Relaxed point defects in Cu2HgGeSeS3 (Cm)

Each is one defect in a periodic cell, named by the atoms that it adds and removes. Nearby atoms may have rearranged, and its site needn't be the most stable one. Unless it was free, the lattice is the bulk crystal's, which may come from another functional.

Ga in place of one Ge atom (Cu12GaGe5Hg6S18Se6, charge +1), relaxed in r2SCAN:
48
Lattice="3.8917 -7.877 -5.3233 4.0042 -7.877 5.317 -7.8959 -7.877 0.0063" pbc="T T T"
S -2.049 -13.568 -4.154
S 1.858 -9.604 -4.18
Hg -2.054 -15.757 -2.804
Hg 2.064 -11.726 -2.755
Ge 1.903 -7.84 -2.771
Ge -2.065 -11.79 -2.745
S 0.304 -16.441 -1.908
Se -0.238 -19.867 -1.254
Se -0.183 -11.863 -1.268
S -3.782 -11.754 -1.266
S 4.109 -11.794 -1.277
S 0.157 -7.867 -1.315
Se 3.75 -7.847 -1.253
Se -0.163 -3.924 -1.307
Se 3.827 -15.698 -1.185
Se -4.131 -7.833 -1.226
Cu 0.517 -9.832 -0.378
Cu 0.025 -17.785 -0.075
Cu 3.92 -17.823 0.008
Cu -4.039 -13.642 -0.035
Cu 3.983 -13.635 0.034
Cu 3.982 -9.927 0.015
Cu 0.009 -5.992 -0.049
Cu -3.988 -5.741 -0.003
Cu -0.084 -1.905 -0.005
Cu 0.023 -21.905 0.059
Cu -4.053 -9.937 0.058
Cu -0.093 -13.475 0.468
S -1.981 -5.91 1.047
S 1.95 -17.915 1.139
S -1.921 -17.51 1.073
S -2.089 -14.037 1.117
S -6.049 -10.093 1.136
S 1.915 -5.728 1.135
S 5.936 -13.94 1.178
S 1.985 -13.583 1.172
S 2.035 -9.979 1.199
S -2.587 -9.536 1.716
Ga -1.696 -7.511 2.52
Hg -1.856 -19.623 2.557
Ge -1.955 -15.799 2.563
Hg 2.025 -15.794 2.592
Ge 1.983 -11.789 2.554
Ge 1.921 -3.966 2.555
Hg -1.886 -11.992 2.67
Hg 2.086 -7.786 2.658
S -3.686 -15.825 4.014
S 0.229 -11.758 3.997

Ga in place of one Ge atom (Cu24GaGe11Hg12S36Se12, charge -1), relaxed in r2SCAN:
96
Lattice="-11.9002 0 -5.3106 -0.1126 7.877 -10.6402 -0.1126 -7.877 -10.6402" pbc="T T T"
Hg -10.043 -0.005 -23.959
S -7.979 0.006 -22.55
Se -4.399 0.006 -22.497
Cu -12.066 -2.081 -21.262
Cu -8.121 -1.86 -21.263
Cu -8.121 1.869 -21.256
S -6.157 -2.172 -20.134
S -10.112 -1.768 -20.109
S -10.114 1.771 -20.111
S -6.154 2.175 -20.128
Hg -10.063 -3.943 -18.702
Ge -10.129 0.001 -18.696
Hg -6.107 -0.003 -18.722
Ge -2.222 0 -18.701
Hg -10.064 3.94 -18.697
S -7.93 -3.931 -17.278
S -11.877 0.005 -17.255
S -3.981 0.004 -17.27
S -7.929 3.937 -17.276
Se -4.329 -3.93 -17.204
Se -8.28 0.004 -17.197
Se -0.38 0.005 -17.201
Se -4.329 3.942 -17.203
Cu -0.169 2.085 -15.953
Cu -12.002 -6.029 -15.942
Cu -8.066 -5.788 -15.948
Cu -8.05 -2.086 -15.946
Cu -12.007 -1.859 -15.942
Cu -4.119 -1.854 -15.945
Cu -12.003 1.863 -15.943
Cu -4.114 1.857 -15.947
Cu -8.056 2.085 -15.944
Cu -8.063 5.789 -15.95
Cu -12.005 6.032 -15.94
S -6.1 -6.106 -14.838
S -10.046 -5.713 -14.795
S -10.044 -2.174 -14.801
S -2.156 -2.17 -14.804
S -6.098 -1.776 -14.784
S -6.1 1.774 -14.792
S -10.043 2.174 -14.795
S -2.153 2.171 -14.8
S -10.047 5.714 -14.798
S -6.1 6.106 -14.833
Hg -6.05 -4.029 -13.431
Ge -10.056 -3.948 -13.38
Ge -2.184 -3.945 -13.387
Hg -9.999 -0.005 -13.388
Ge -6.119 -0.001 -13.391
Hg -2.105 -0.003 -13.392
Ge -2.184 3.949 -13.388
Ge -10.057 3.95 -13.379
Hg -6.05 4.013 -13.442
S -7.867 0.006 -11.95
S -3.93 3.943 -11.951
S -11.81 -3.933 -11.943
Se -8.213 -3.927 -11.878
S -3.928 -3.933 -11.947
Se -0.338 -3.941 -11.879
Se -4.278 0.005 -11.88
S -11.81 3.942 -11.941
Se -8.213 3.939 -11.88
Se -0.337 3.951 -11.881
Cu -4.056 -5.799 -10.632
Cu -11.946 -2.083 -10.622
Cu -4.053 -2.082 -10.631
Cu -8.001 -1.851 -10.631
Cu -7.996 1.857 -10.63
Cu -11.951 2.086 -10.621
Cu -4.056 2.089 -10.634
Cu -4.052 5.802 -10.634
S -2.088 -6.111 -9.481
S -6.042 -2.168 -9.483
S -9.985 -1.766 -9.482
S -2.092 -1.77 -9.485
S -9.986 1.767 -9.486
S -2.094 1.772 -9.49
S -6.038 2.171 -9.48
S -2.088 6.11 -9.479
Hg -2.042 -3.953 -8.066
Ge -6.062 -3.943 -8.066
Ge -10.013 0.001 -8.061
Hg -5.999 -0.003 -8.052
Ge -2.115 0.002 -8.073
Ge -6.061 3.948 -8.067
Hg -2.04 3.945 -8.064
S -11.763 0.004 -6.635
Se -8.175 0.005 -6.551
S -3.855 0.006 -6.631
Se -0.271 0.006 -6.563
Cu -3.995 -1.845 -5.309
Cu -3.991 1.853 -5.307
S -2.033 -2.168 -4.171
S -2.032 2.17 -4.164
Ga -6.015 0.001 -2.749
Hg -2.055 -0.005 -2.692

One Hg vacancy (Cu16Ge8Hg7S24Se8), relaxed in r2SCAN:
63
Lattice="-7.8959 -7.877 0.0063 7.8959 -7.877 -0.0063 -7.7834 0 10.6466" pbc="T T T"
Cu 3.958 -9.966 0.004
Cu 0.002 -9.735 0.011
Cu 0.002 -6.019 0.011
Cu 3.958 -5.788 0.004
Cu 0.059 -13.906 0.079
Cu -3.999 -9.964 0.088
Cu -3.999 -5.79 0.088
Cu 0.059 -1.848 0.079
S -1.979 -13.99 1.17
S 1.97 -10.036 1.161
S -1.982 -9.642 1.171
S -1.982 -6.112 1.171
S 1.97 -5.718 1.161
S -1.979 -1.764 1.17
S -5.927 -9.954 1.274
S -5.927 -5.8 1.274
Ge 1.938 -11.868 2.52
Ge 1.938 -3.886 2.52
Hg -1.94 -11.817 2.586
Ge -2.087 -7.877 2.618
Hg 2.018 -7.877 2.593
Ge 5.976 -7.877 2.616
Hg -1.94 -3.937 2.586
Se -7.839 -7.877 3.865
S -3.89 -7.877 3.882
S 0.207 -11.823 4.001
S 4.17 -7.877 4.003
S 0.207 -3.931 4.001
Se -4.121 -11.813 4.075
Se -0.172 -7.877 4.072
Se -4.121 -3.941 4.075
Cu -7.836 -9.852 5.225
Cu -7.836 -5.902 5.225
Cu -3.88 -13.893 5.326
Cu 0.055 -9.962 5.319
Cu -3.894 -9.669 5.25
Cu -3.894 -6.085 5.25
Cu 0.055 -5.792 5.319
Cu -3.88 -1.86 5.326
S -5.872 -13.977 6.487
S -9.79 -10.03 6.459
S -1.946 -10.041 6.462
S -5.875 -9.645 6.465
S -5.875 -6.109 6.465
S -9.79 -5.724 6.459
S -1.946 -5.713 6.462
S -5.872 -1.777 6.487
Hg -5.83 -11.788 7.91
Ge -1.945 -11.823 7.88
Hg -9.805 -7.877 7.907
Ge -5.899 -7.877 7.88
Hg -1.862 -7.877 7.899
Ge 2.001 -7.877 7.897
Hg -5.83 -3.966 7.91
Ge -1.945 -3.931 7.88
S -3.692 -11.84 9.338
S -7.646 -7.877 9.326
S 0.259 -7.877 9.343
S -3.692 -3.914 9.338
Se -7.996 -11.837 9.417
Se -11.951 -7.877 9.427
Se -4.047 -7.877 9.394
Se -7.996 -3.917 9.417
